Relaxed structures from a DFT study of P on N's site at the inversion domain boundary of the type IDB* on (10-10) in InN (P63mc)

They can include metastable forms and reference structures, such as a clean host or a free molecule. Learned potentials proposed many of the starting structures, and made any amorphous part.

A guest at one site (In144N143P), relaxed in r2SCAN:
288
Lattice="10.6427 0 0 0 11.4441 0 0 0 36.9844" pbc="T T T"
N 7.095 3.543 0.948
In 7.095 5.71 0.943
N 0 9.262 0.944
N 3.548 9.262 0.944
N 7.095 9.262 0.93
In 0.005 11.433 0.939
In 3.543 11.433 0.939
In 7.095 11.432 0.906
N 0.004 3.541 0.954
N 3.544 3.541 0.954
In 0.002 5.71 0.951
In 3.546 5.71 0.951
N 5.332 0.686 1.925
N 8.859 0.686 1.925
N 1.774 0.673 1.97
In 1.774 2.842 1.981
In 5.321 2.854 1.971
In 8.869 2.854 1.971
N 1.774 6.4 1.976
N 5.324 6.396 1.971
N 8.867 6.396 1.971
In 1.774 8.571 1.963
In 5.327 8.564 1.953
In 8.864 8.564 1.953
N 1.774 3.52 4.034
N 5.322 3.533 4.025
N 8.868 3.533 4.025
In 1.774 5.689 4.02
In 5.33 5.701 4.021
In 8.86 5.701 4.021
N 1.774 9.264 4.012
N 5.331 9.261 3.997
N 8.86 9.261 3.997
In 1.774 11.435 4.025
In 5.351 11.431 3.955
In 8.84 11.431 3.955
N 3.591 0.686 4.972
N 7.095 0.671 5.031
N 10.6 0.686 4.972
In 7.095 2.841 5.045
N 3.55 6.381 5.028
N 10.641 6.381 5.028
In 3.555 8.537 4.992
In 10.635 8.537 4.992
In 7.095 8.568 5.032
In 3.55 2.856 5.067
In 10.64 2.856 5.067
N 7.095 6.4 5.054
N 3.6 9.192 7.042
N 10.59 9.192 7.042
In 3.782 11.343 6.959
In 10.408 11.343 6.959
In 7.095 0.003 7.099
N 7.095 3.549 7.092
N 3.553 3.612 7.103
N 10.637 3.612 7.103
In 7.095 5.707 7.111
In 3.552 5.775 7.109
In 10.638 5.775 7.109
N 7.095 9.28 7.079
N 5.372 0.701 8.114
N 8.818 0.701 8.115
In 5.313 2.906 8.105
In 8.877 2.906 8.106
N 1.774 6.446 8.104
N 5.337 6.382 8.128
N 8.853 6.382 8.128
In 5.347 8.575 8.102
In 8.844 8.575 8.102
In 1.774 8.69 8.089
P 1.774 0.501 8.159
In 1.774 3.023 8.159
In 5.311 0.683 10.28
In 8.879 0.683 10.28
N 5.313 2.889 10.27
N 8.877 2.889 10.27
N 1.774 2.97 10.342
In 1.774 6.423 10.267
In 5.326 6.407 10.289
In 8.864 6.407 10.289
N 1.774 8.622 10.26
N 5.321 8.619 10.265
N 8.87 8.619 10.265
In 1.774 0.778 10.58
N 7.095 0.02 11.283
In 3.573 3.602 11.302
In 7.095 3.556 11.261
In 10.617 3.603 11.302
N 7.095 5.723 11.29
N -0.001 5.761 11.29
N 3.548 5.761 11.29
In 0.003 9.298 11.263
In 3.544 9.298 11.263
In 7.095 9.299 11.26
N 3.595 0.018 11.386
N 10.596 0.018 11.386
In 7.095 0.716 13.336
N 7.095 2.885 13.326
In 7.095 6.441 13.334
In 0.001 6.452 13.341
In 3.547 6.452 13.341
N 0 8.616 13.326
N 3.548 8.616 13.326
N 7.095 8.608 13.318
In 3.58 0.726 13.416
In 10.61 0.726 13.416
N 3.555 2.893 13.351
N 10.635 2.893 13.351
In 1.774 9.302 14.35
N 1.774 0.03 14.378
N 5.35 0.016 14.394
N 8.84 0.016 14.394
In 1.774 3.581 14.36
In 5.331 3.581 14.363
In 8.858 3.581 14.363
N 1.774 5.75 14.355
N 5.322 5.75 14.355
N 8.868 5.75 14.355
In 5.325 9.292 14.351
In 8.865 9.292 14.351
In 1.774 0.715 16.426
In 5.333 0.714 16.432
In 8.857 0.714 16.432
N 1.774 2.885 16.408
N 5.325 2.884 16.41
N 8.865 2.884 16.41
In 1.774 6.438 16.404
In 5.322 6.435 16.405
In 8.868 6.435 16.405
N 1.774 8.607 16.399
N 5.322 8.603 16.401
N 8.867 8.603 16.401
N 3.55 0.019 17.435
N 10.64 0.019 17.435
In -0.001 3.573 17.427
In 3.548 3.573 17.427
In 7.095 3.575 17.435
N 0 5.743 17.423
N 3.547 5.743 17.423
N 7.095 5.743 17.426
In -0.001 9.294 17.422
In 3.548 9.294 17.422
In 7.095 9.29 17.427
N 7.095 0.014 17.454
In -0.001 0.707 19.481
In 3.548 0.707 19.481
In 7.095 0.707 19.493
N -0.001 2.877 19.473
N 3.548 2.877 19.473
N 7.095 2.877 19.48
In 0 6.429 19.472
In 3.547 6.429 19.472
In 7.095 6.429 19.475
N 0 8.599 19.469
N 3.548 8.599 19.469
N 7.095 8.597 19.474
N 1.774 0.013 20.497
N 5.319 0.013 20.502
N 8.871 0.013 20.502
In 1.774 3.567 20.493
In 5.32 3.568 20.496
In 8.87 3.568 20.496
N 1.774 5.737 20.491
N 5.32 5.737 20.493
N 8.87 5.737 20.493
In 1.774 9.288 20.49
In 5.32 9.288 20.492
In 8.869 9.288 20.492
In 1.774 0.7 22.545
In 5.32 0.7 22.549
In 8.87 0.7 22.549
N 1.774 2.87 22.539
N 5.321 2.87 22.542
N 8.869 2.87 22.542
In 1.774 6.422 22.541
In 5.321 6.422 22.542
In 8.869 6.422 22.542
N 1.774 8.592 22.537
N 5.321 8.592 22.539
N 8.869 8.592 22.539
N 0.001 0.008 23.562
N 3.546 0.008 23.562
N 7.095 0.009 23.562
In 0.001 3.565 23.554
In 3.547 3.565 23.554
In 7.095 3.565 23.554
N 0 5.731 23.559
N 3.547 5.731 23.559
N 7.095 5.731 23.559
In 0 9.286 23.552
In 3.547 9.286 23.552
In 7.095 9.286 23.552
In 0 0.693 25.617
In 3.547 0.693 25.617
In 7.095 0.693 25.617
N 0 2.857 25.6
N 3.547 2.857 25.6
N 7.095 2.857 25.6
In 0 6.414 25.615
In 3.547 6.414 25.615
In 7.095 6.414 25.615
N 0 8.578 25.598
N 3.548 8.578 25.598
N 7.095 8.578 25.598
N 1.774 0.014 26.601
N 5.321 0.015 26.602
N 8.869 0.015 26.602
In 1.774 3.531 26.597
In 5.321 3.531 26.597
In 8.869 3.531 26.597
N 1.774 5.737 26.602
N 5.321 5.737 26.602
N 8.869 5.737 26.602
In 1.774 9.252 26.594
In 5.321 9.253 26.595
In 8.869 9.253 26.595
In 1.774 0.03 28.759
In 5.321 0.03 28.76
In 8.869 0.03 28.76
N 1.774 3.546 28.756
N 5.321 3.546 28.756
N 8.869 3.546 28.756
In 1.774 5.752 28.761
In 5.321 5.752 28.762
In 8.869 5.752 28.762
N 1.774 9.267 28.753
N 5.321 9.267 28.754
N 8.869 9.267 28.754
In 0 2.869 29.743
In 3.547 2.869 29.743
In 7.095 2.869 29.743
In 0 8.59 29.74
In 3.547 8.59 29.74
In 7.095 8.59 29.741
N 0 0.705 29.755
N 3.547 0.705 29.755
N 7.095 0.705 29.756
N 0 6.426 29.759
N 3.547 6.426 29.759
N 7.095 6.426 29.759
N 0.001 3.552 31.798
N 3.547 3.552 31.798
N 7.095 3.552 31.8
In 0.001 5.718 31.805
In 3.547 5.718 31.805
In 7.095 5.718 31.806
N 0.001 9.274 31.795
N 3.547 9.274 31.795
N 7.095 9.274 31.796
In 0.001 11.44 31.8
In 3.546 11.44 31.8
In 7.095 11.441 31.802
N 1.774 0.691 32.814
N 5.319 0.692 32.81
N 8.871 0.692 32.81
In 1.774 2.861 32.817
In 5.32 2.861 32.816
In 8.87 2.861 32.816
N 1.774 6.412 32.82
N 5.321 6.412 32.819
N 8.87 6.412 32.819
In 1.774 8.582 32.813
In 5.32 8.582 32.811
In 8.87 8.582 32.811
N 1.774 3.547 34.867
N 5.319 3.547 34.866
N 8.872 3.547 34.866
In 1.774 5.716 34.867
In 5.319 5.715 34.865
In 8.871 5.715 34.865
N 1.774 9.269 34.862
N 5.319 9.269 34.859
N 8.872 9.269 34.859
In 1.774 11.438 34.859
In 5.316 11.439 34.854
In 8.874 11.439 34.854
N 0.002 0.685 35.879
N 3.546 0.685 35.879
N 7.095 0.689 35.855
In 0.001 2.854 35.889
In 3.547 2.854 35.889
In 7.095 2.857 35.883
N 0 6.405 35.889
N 3.547 6.405 35.889
N 7.095 6.405 35.882
In 0.001 8.575 35.88
In 3.547 8.575 35.88
In 7.095 8.573 35.87

A guest at one site (In144N143P), relaxed in r2SCAN:
288
Lattice="10.6427 0 0 0 11.4441 0 0 0 36.9844" pbc="T T T"
In -0.001 0.016 0.947
In 3.554 0.013 0.941
In 7.088 0.013 0.941
N -0.001 3.568 0.927
N 3.572 3.575 0.916
N 7.07 3.575 0.916
In -0.001 5.74 0.946
In 3.553 5.743 0.947
In 7.089 5.743 0.947
N 3.551 9.289 0.946
N 7.09 9.289 0.946
N -0.001 9.29 0.952
In 1.798 2.881 1.908
In 8.843 2.881 1.908
N 1.779 0.711 1.958
N 5.321 0.706 1.976
N 8.862 0.711 1.958
In 5.321 2.878 1.972
N 1.776 6.427 1.966
N 5.321 6.431 1.981
N 8.866 6.427 1.966
In 1.777 8.594 1.966
In 5.321 8.601 1.979
In 8.865 8.594 1.965
N 1.807 3.576 3.943
N 8.834 3.576 3.943
In 1.805 0.01 4.003
In 5.321 0.024 4.029
In 8.837 0.01 4.003
N 5.321 3.566 4.023
In 5.321 5.734 4.03
In 1.762 5.751 4.023
In 8.88 5.751 4.023
N 1.801 9.296 4.009
N 5.321 9.293 4.028
N 8.841 9.296 4.009
In -0.001 2.788 4.796
N 0 0.639 5.006
In 3.539 2.89 5.044
In 7.102 2.89 5.044
N 0 6.531 4.997
In 3.552 8.584 5.048
In 7.09 8.584 5.048
In 0 8.689 5.02
N 3.549 0.721 5.057
N 7.093 0.721 5.057
N 3.543 6.416 5.053
N 7.099 6.416 5.053
In 3.577 0.011 7.104
In 7.065 0.011 7.104
In 0 0.079 7.114
P 0 3.613 7.099
N 3.59 3.587 7.1
N 7.053 3.587 7.1
In 3.532 5.754 7.12
In 7.11 5.754 7.12
In 0 6.06 7.104
N 0 9.337 7.1
N 3.575 9.304 7.089
N 7.068 9.304 7.089
N 5.321 0.712 8.128
In 5.321 2.917 8.128
N 5.321 6.4 8.112
N 1.815 6.548 8.111
N 8.828 6.548 8.111
In 5.321 8.601 8.112
In 1.795 8.738 8.138
In 8.848 8.738 8.138
N 1.809 0.6 8.164
N 8.833 0.6 8.164
In 1.972 2.797 8.235
In 8.671 2.797 8.235
In 1.78 0.595 10.333
In 8.863 0.595 10.333
In 5.322 0.672 10.289
N 5.321 2.881 10.293
In 1.777 6.424 10.262
In 5.322 6.372 10.273
In 8.866 6.424 10.262
N 1.777 8.635 10.299
N 5.322 8.578 10.275
N 8.866 8.634 10.299
N 1.813 2.801 10.367
N 8.83 2.801 10.367
In 0 3.533 11.249
In 3.562 3.548 11.322
In 7.081 3.548 11.322
N 0 5.708 11.251
N 3.538 5.715 11.278
N 7.105 5.715 11.278
In 0 9.258 11.308
In 3.567 9.259 11.292
In 7.076 9.259 11.292
N 0 11.414 11.327
N 3.574 11.418 11.315
N 7.069 11.418 11.314
N 0 2.868 13.325
In 0 6.391 13.32
In 3.547 6.409 13.335
In 7.096 6.409 13.335
N 0 8.558 13.35
N 3.551 8.573 13.344
N 7.092 8.573 13.344
In 0 0.702 13.359
In 3.555 0.687 13.356
In 7.088 0.687 13.356
N 3.558 2.853 13.366
N 7.085 2.853 13.366
N 1.773 5.712 14.347
N 8.87 5.712 14.347
In 1.771 3.542 14.357
In 5.322 3.547 14.386
In 8.872 3.542 14.357
N 5.322 5.717 14.353
In 1.774 9.263 14.357
In 5.322 9.263 14.366
In 8.869 9.263 14.357
N 1.775 11.435 14.361
N 5.322 11.432 14.375
N 8.869 11.435 14.361
In 1.775 0.683 16.409
In 5.322 0.684 16.418
In 8.868 0.683 16.409
N 1.772 2.853 16.406
N 5.322 2.852 16.426
N 8.871 2.853 16.406
In 1.772 6.406 16.397
In 5.322 6.407 16.404
In 8.871 6.406 16.397
N 1.775 8.575 16.405
N 5.322 8.574 16.412
N 8.869 8.575 16.405
In 0 3.545 17.426
In 3.543 3.546 17.431
In 7.1 3.546 17.431
N 0 5.715 17.42
N 3.545 5.715 17.42
N 7.098 5.715 17.42
In 0 9.266 17.424
In 3.546 9.266 17.428
In 7.097 9.266 17.428
N 0 11.436 17.427
N 3.546 11.435 17.431
N 7.097 11.435 17.431
In 0 0.685 19.473
In 3.547 0.685 19.476
In 7.096 0.685 19.476
N 0 2.855 19.473
N 3.546 2.855 19.476
N 7.097 2.855 19.476
In 0 6.407 19.467
In 3.547 6.407 19.468
In 7.096 6.407 19.468
N 0 8.576 19.471
N 3.547 8.576 19.474
N 7.096 8.576 19.474
In 1.772 3.548 20.493
In 5.321 3.548 20.491
In 8.87 3.548 20.493
N 1.773 5.717 20.489
N 5.321 5.717 20.488
N 8.87 5.717 20.489
In 1.773 9.269 20.491
In 5.321 9.269 20.491
In 8.87 9.269 20.491
N 1.773 11.438 20.494
N 5.321 11.438 20.493
N 8.87 11.438 20.494
In 1.773 0.686 22.541
In 5.321 0.687 22.54
In 8.869 0.686 22.541
N 1.773 2.856 22.539
N 5.321 2.857 22.538
N 8.869 2.856 22.539
In 1.774 6.409 22.537
In 5.321 6.408 22.536
In 8.869 6.409 22.537
N 1.773 8.578 22.538
N 5.321 8.578 22.538
N 8.869 8.578 22.538
In 3.547 3.554 23.55
In 7.095 3.554 23.55
In 0 3.554 23.551
N 0 5.72 23.555
N 3.548 5.72 23.555
N 7.095 5.72 23.555
In 0 9.276 23.551
In 3.547 9.276 23.55
In 7.095 9.276 23.55
N 0 11.442 23.558
N 3.547 11.442 23.558
N 7.095 11.442 23.558
In 0 0.687 25.612
In 3.547 0.687 25.612
In 7.095 0.687 25.612
N 0 2.851 25.597
N 3.547 2.851 25.597
N 7.095 2.851 25.597
In 0 6.41 25.61
In 3.547 6.41 25.609
In 7.095 6.41 25.609
N 0 8.573 25.598
N 3.547 8.573 25.598
N 7.095 8.573 25.598
N 1.774 0.012 26.598
N 5.321 0.012 26.598
N 8.869 0.012 26.598
In 1.773 3.529 26.592
In 5.321 3.529 26.592
In 8.869 3.529 26.592
N 1.774 5.735 26.597
N 5.321 5.735 26.596
N 8.869 5.735 26.597
In 1.773 9.25 26.595
In 5.321 9.25 26.595
In 8.869 9.25 26.595
In 1.773 0.033 28.757
In 5.321 0.033 28.757
In 8.869 0.033 28.757
N 5.321 3.55 28.75
N 1.772 3.55 28.75
N 8.87 3.55 28.75
In 1.773 5.756 28.756
In 5.321 5.756 28.756
In 8.869 5.756 28.756
N 1.773 9.271 28.754
N 5.321 9.271 28.754
N 8.869 9.271 28.754
In 0 2.874 29.738
In 3.546 2.874 29.735
In 7.096 2.874 29.735
In 0 8.596 29.742
In 3.547 8.596 29.741
In 7.095 8.596 29.741
N 0 0.711 29.754
N 3.547 0.71 29.752
N 7.095 0.71 29.752
N 0 6.433 29.754
N 3.547 6.433 29.752
N 7.095 6.433 29.752
In -0.001 0.007 31.803
In 3.546 0.007 31.8
In 7.096 0.007 31.8
N -0.001 3.564 31.791
N 3.545 3.565 31.787
N 7.097 3.565 31.787
In -0.001 5.73 31.803
In 3.546 5.731 31.8
In 7.095 5.731 31.8
N -0.001 9.285 31.797
N 3.546 9.285 31.795
N 7.096 9.285 31.795
N 1.773 0.705 32.815
N 5.321 0.705 32.81
N 8.868 0.705 32.815
In 1.774 2.875 32.807
In 5.321 2.875 32.797
In 8.868 2.875 32.807
N 1.774 6.427 32.815
N 5.321 6.428 32.811
N 8.868 6.427 32.815
In 1.773 8.597 32.816
In 5.321 8.597 32.811
In 8.869 8.597 32.816
N 5.321 3.57 34.838
In 1.774 0.013 34.863
In 5.321 0.012 34.856
In 8.868 0.013 34.863
N 1.776 3.567 34.854
N 8.866 3.567 34.854
In 1.774 5.737 34.864
In 5.321 5.738 34.859
In 8.867 5.737 34.864
N 1.773 9.288 34.864
N 5.321 9.288 34.859
N 8.868 9.288 34.864
N -0.001 0.705 35.883
N 3.55 0.706 35.879
N 7.092 0.706 35.879
In -0.001 2.876 35.867
In 3.556 2.876 35.862
In 7.085 2.876 35.862
N -0.001 6.43 35.882
N 3.549 6.43 35.882
N 7.093 6.43 35.882
In -0.001 8.599 35.886
In 3.549 8.599 35.883
In 7.093 8.599 35.883

A guest at one site (In144N143P), relaxed in r2SCAN:
288
Lattice="10.6427 0 0 0 11.4441 0 0 0 36.9844" pbc="T T T"
In 3.574 0.002 0.888
In 7.066 0.002 0.888
N 3.549 3.549 0.945
N 7.091 3.549 0.945
In 3.553 5.716 0.945
In 7.087 5.716 0.945
In 10.641 5.708 0.947
N 3.556 9.276 0.932
N 7.084 9.276 0.932
N 10.641 9.287 0.943
In 10.641 0.013 0.951
N 10.641 3.538 0.959
N 1.816 0.698 1.907
N 8.825 0.698 1.907
N 1.774 6.415 1.949
N 8.866 6.415 1.949
In 1.777 8.572 1.934
In 8.863 8.572 1.934
N 5.32 0.689 1.958
In 1.779 2.871 1.989
In 5.32 2.861 1.974
In 8.861 2.871 1.989
N 5.32 6.411 1.981
In 5.32 8.581 1.971
In 1.964 11.358 3.905
In 8.676 11.358 3.905
In 5.32 0.008 4.014
N 5.32 3.545 4.026
N 1.809 3.653 4.006
N 8.831 3.653 4.006
In 5.32 5.71 4.03
In 1.793 5.813 4.021
In 8.847 5.813 4.021
N 1.811 9.203 4
N 8.829 9.203 4
N 5.32 9.28 4.017
In 3.534 2.87 5.044
In 7.106 2.87 5.043
N 3.592 0.702 5.059
N 7.048 0.702 5.059
P 10.641 0.707 5.096
In 10.641 3.157 5.057
N 3.569 6.411 5.079
N 7.071 6.411 5.079
N 10.641 6.447 5.068
In 3.573 8.565 5.064
In 7.067 8.565 5.064
In 10.641 8.641 5.055
In 3.54 0.018 7.119
In 7.101 0.018 7.119
N 3.54 3.545 7.106
N 7.101 3.545 7.106
In 3.553 5.711 7.129
In 7.088 5.711 7.129
N 3.55 9.296 7.102
N 7.091 9.296 7.102
N -0.001 3.653 7.162
In -0.001 5.809 7.157
N -0.001 9.208 7.16
In -0.001 11.351 7.409
N 5.321 0.673 8.121
In 1.761 2.89 8.122
In 5.321 2.876 8.104
In 8.88 2.89 8.122
N 1.801 6.401 8.141
N 5.321 6.408 8.121
N 8.84 6.401 8.141
In 1.808 8.591 8.131
In 5.321 8.62 8.112
In 8.833 8.591 8.131
N 1.814 0.677 8.209
N 8.827 0.677 8.209
In 5.321 0.67 10.283
N 1.775 2.902 10.29
N 5.321 2.879 10.269
N 8.868 2.902 10.29
In 1.779 6.391 10.301
In 5.321 6.4 10.281
In 8.864 6.391 10.301
N 1.779 8.601 10.291
N 5.321 8.608 10.273
N 8.864 8.601 10.291
In 1.798 0.701 10.353
In 8.844 0.701 10.353
N 0 0.006 11.301
In 0 3.568 11.281
In 3.557 3.563 11.273
In 7.085 3.563 11.273
N 0 5.73 11.295
N 3.556 5.725 11.294
N 7.086 5.725 11.295
In 0 9.283 11.27
In 3.552 9.279 11.279
In 7.091 9.279 11.279
N 3.568 11.442 11.319
N 7.074 11.442 11.319
N 0 2.872 13.334
N 3.551 2.875 13.331
N 7.093 2.875 13.331
In 0 6.434 13.342
In 3.551 6.428 13.342
In 7.093 6.428 13.342
N 0 8.6 13.329
N 3.551 8.594 13.334
N 7.093 8.594 13.334
In 0 0.705 13.352
In 3.557 0.708 13.358
In 7.086 0.708 13.359
In 1.775 3.563 14.35
In 8.868 3.563 14.35
In 1.775 9.284 14.35
In 8.868 9.284 14.35
N 1.777 0.011 14.36
N 5.322 0.007 14.376
N 8.867 0.011 14.36
In 5.322 3.564 14.355
N 1.775 5.733 14.352
N 5.322 5.732 14.359
N 8.869 5.733 14.353
In 5.322 9.282 14.357
In 1.775 0.702 16.406
In 5.322 0.703 16.416
In 8.869 0.702 16.406
N 1.775 2.872 16.399
N 5.322 2.872 16.403
N 8.869 2.872 16.399
In 1.775 6.424 16.4
In 5.322 6.424 16.405
In 8.869 6.424 16.4
N 1.775 8.593 16.398
N 5.322 8.592 16.404
N 8.87 8.593 16.398
N 0.001 0.009 17.423
N 3.546 0.008 17.427
N 7.098 0.008 17.427
In 0.001 3.562 17.419
In 3.548 3.562 17.422
In 7.097 3.562 17.422
N 0.001 5.731 17.419
N 3.547 5.731 17.422
N 7.097 5.731 17.422
In 0.001 9.283 17.419
In 3.547 9.283 17.421
In 7.097 9.283 17.421
In 0.001 0.699 19.469
In 3.548 0.699 19.472
In 7.097 0.699 19.472
N 0.001 2.869 19.465
N 3.548 2.869 19.468
N 7.096 2.869 19.468
In 0.001 6.421 19.466
In 3.548 6.421 19.468
In 7.097 6.421 19.468
N 0.001 8.59 19.465
N 3.548 8.59 19.467
N 7.097 8.59 19.467
N 1.774 0.006 20.489
N 5.322 0.006 20.489
N 8.871 0.006 20.489
In 1.774 3.56 20.486
In 5.322 3.56 20.487
In 8.871 3.56 20.486
N 1.774 5.729 20.487
N 5.322 5.729 20.487
N 8.871 5.729 20.487
In 1.774 9.281 20.486
In 5.322 9.281 20.486
In 8.871 9.281 20.486
In 1.775 0.695 22.536
In 5.322 0.695 22.536
In 8.87 0.695 22.536
N 1.775 2.865 22.533
N 5.322 2.865 22.533
N 8.87 2.865 22.533
In 1.775 6.417 22.535
In 5.322 6.417 22.536
In 8.87 6.417 22.535
N 1.775 8.586 22.532
N 5.322 8.587 22.532
N 8.87 8.587 22.532
In 0.001 3.56 23.546
In 3.548 3.56 23.546
In 7.096 3.56 23.546
In 0.001 9.282 23.545
In 3.549 9.282 23.545
In 7.096 9.282 23.545
N 0.001 0.004 23.552
N 3.548 0.004 23.553
N 7.096 0.004 23.553
N 0.001 5.726 23.553
N 3.548 5.726 23.553
N 7.096 5.726 23.553
In 0.001 0.69 25.606
In 3.548 0.69 25.607
In 7.096 0.69 25.607
N 0.001 2.853 25.593
N 3.548 2.853 25.593
N 7.096 2.853 25.593
In 0.001 6.411 25.608
In 3.548 6.411 25.608
In 7.096 6.411 25.608
N 0.001 8.574 25.591
N 3.548 8.575 25.592
N 7.096 8.575 25.592
N 1.774 0.011 26.591
N 5.322 0.012 26.593
N 8.87 0.011 26.591
In 1.774 3.528 26.59
In 5.322 3.528 26.591
In 8.87 3.529 26.59
N 1.774 5.735 26.595
N 5.322 5.735 26.596
N 8.87 5.735 26.595
In 1.774 9.249 26.588
In 8.87 9.25 26.588
In 5.322 9.25 26.589
In 1.772 0.03 28.749
In 8.87 0.03 28.749
N 1.773 3.546 28.749
N 8.87 3.546 28.749
N 1.773 9.268 28.747
N 5.321 9.268 28.748
N 8.87 9.267 28.747
In 5.321 0.03 28.752
N 5.321 3.546 28.75
In 1.773 5.752 28.755
In 5.321 5.752 28.755
In 8.87 5.752 28.755
N 0 0.706 29.748
N 3.546 0.706 29.744
N 7.097 0.706 29.744
In 0 2.87 29.738
In 3.546 2.869 29.736
In 7.096 2.869 29.736
In 0 8.591 29.735
In 3.546 8.59 29.733
In 7.096 8.59 29.733
N 0 6.427 29.754
N 3.547 6.427 29.752
N 7.096 6.427 29.752
N -0.001 3.555 31.793
N 3.544 3.555 31.792
N 7.097 3.555 31.792
In -0.001 5.721 31.801
In 3.545 5.72 31.799
In 7.097 5.72 31.799
N -0.001 9.276 31.791
N 3.545 9.276 31.788
N 7.097 9.276 31.788
In -0.001 11.443 31.793
In 3.542 11.443 31.789
In 7.099 11.443 31.789
N 1.771 0.695 32.807
N 5.321 0.698 32.785
N 8.87 0.695 32.807
In 1.772 2.865 32.814
In 5.321 2.867 32.806
In 8.869 2.865 32.814
N 1.773 6.416 32.816
N 5.321 6.415 32.809
N 8.868 6.416 32.816
In 1.773 8.586 32.809
In 5.321 8.584 32.8
In 8.869 8.586 32.809
N 5.32 9.273 34.847
In 5.32 11.442 34.822
In 1.769 0 34.853
In 8.872 0 34.853
N 1.769 3.554 34.863
N 5.32 3.555 34.855
N 8.871 3.554 34.863
In 1.771 5.723 34.864
In 5.32 5.722 34.856
In 8.869 5.723 34.864
N 1.773 9.274 34.859
N 8.868 9.274 34.859
N 3.556 0.698 35.84
N 7.084 0.698 35.84
N -0.001 0.69 35.88
In -0.001 2.859 35.89
In 3.548 2.867 35.879
In 7.093 2.867 35.879
N -0.001 6.414 35.887
N 3.549 6.411 35.882
N 7.092 6.411 35.882
In -0.001 8.586 35.88
In 3.551 8.579 35.871
In 7.09 8.579 35.871
